Relaxed crystal structures

ScPd3 (Pm-3m), relaxed in r2SCAN:
{"group": "Pm-3m", "cell": {"a": 3.974}, "sites": [["Pd", "3c", 0, 0.5, 0.5], ["Sc", "1a", 0, 0, 0]]}

Pd3Al (Pm-3m), relaxed in r2SCAN:
{"group": "Pm-3m", "cell": {"a": 3.872}, "sites": [["Pd", "3c", 0, 0.5, 0.5], ["Al", "1a", 0, 0, 0]]}

NbPd3 (I4/mmm), relaxed in r2SCAN:
{"group": "I4/mmm", "cell": {"a": 3.901, "c": 8.027}, "sites": [["Nb", "2a", 0, 0, 0], ["Pd", "2b", 0, 0, 0.5], ["Pd", "4d", 0, 0.5, 0.25]]}
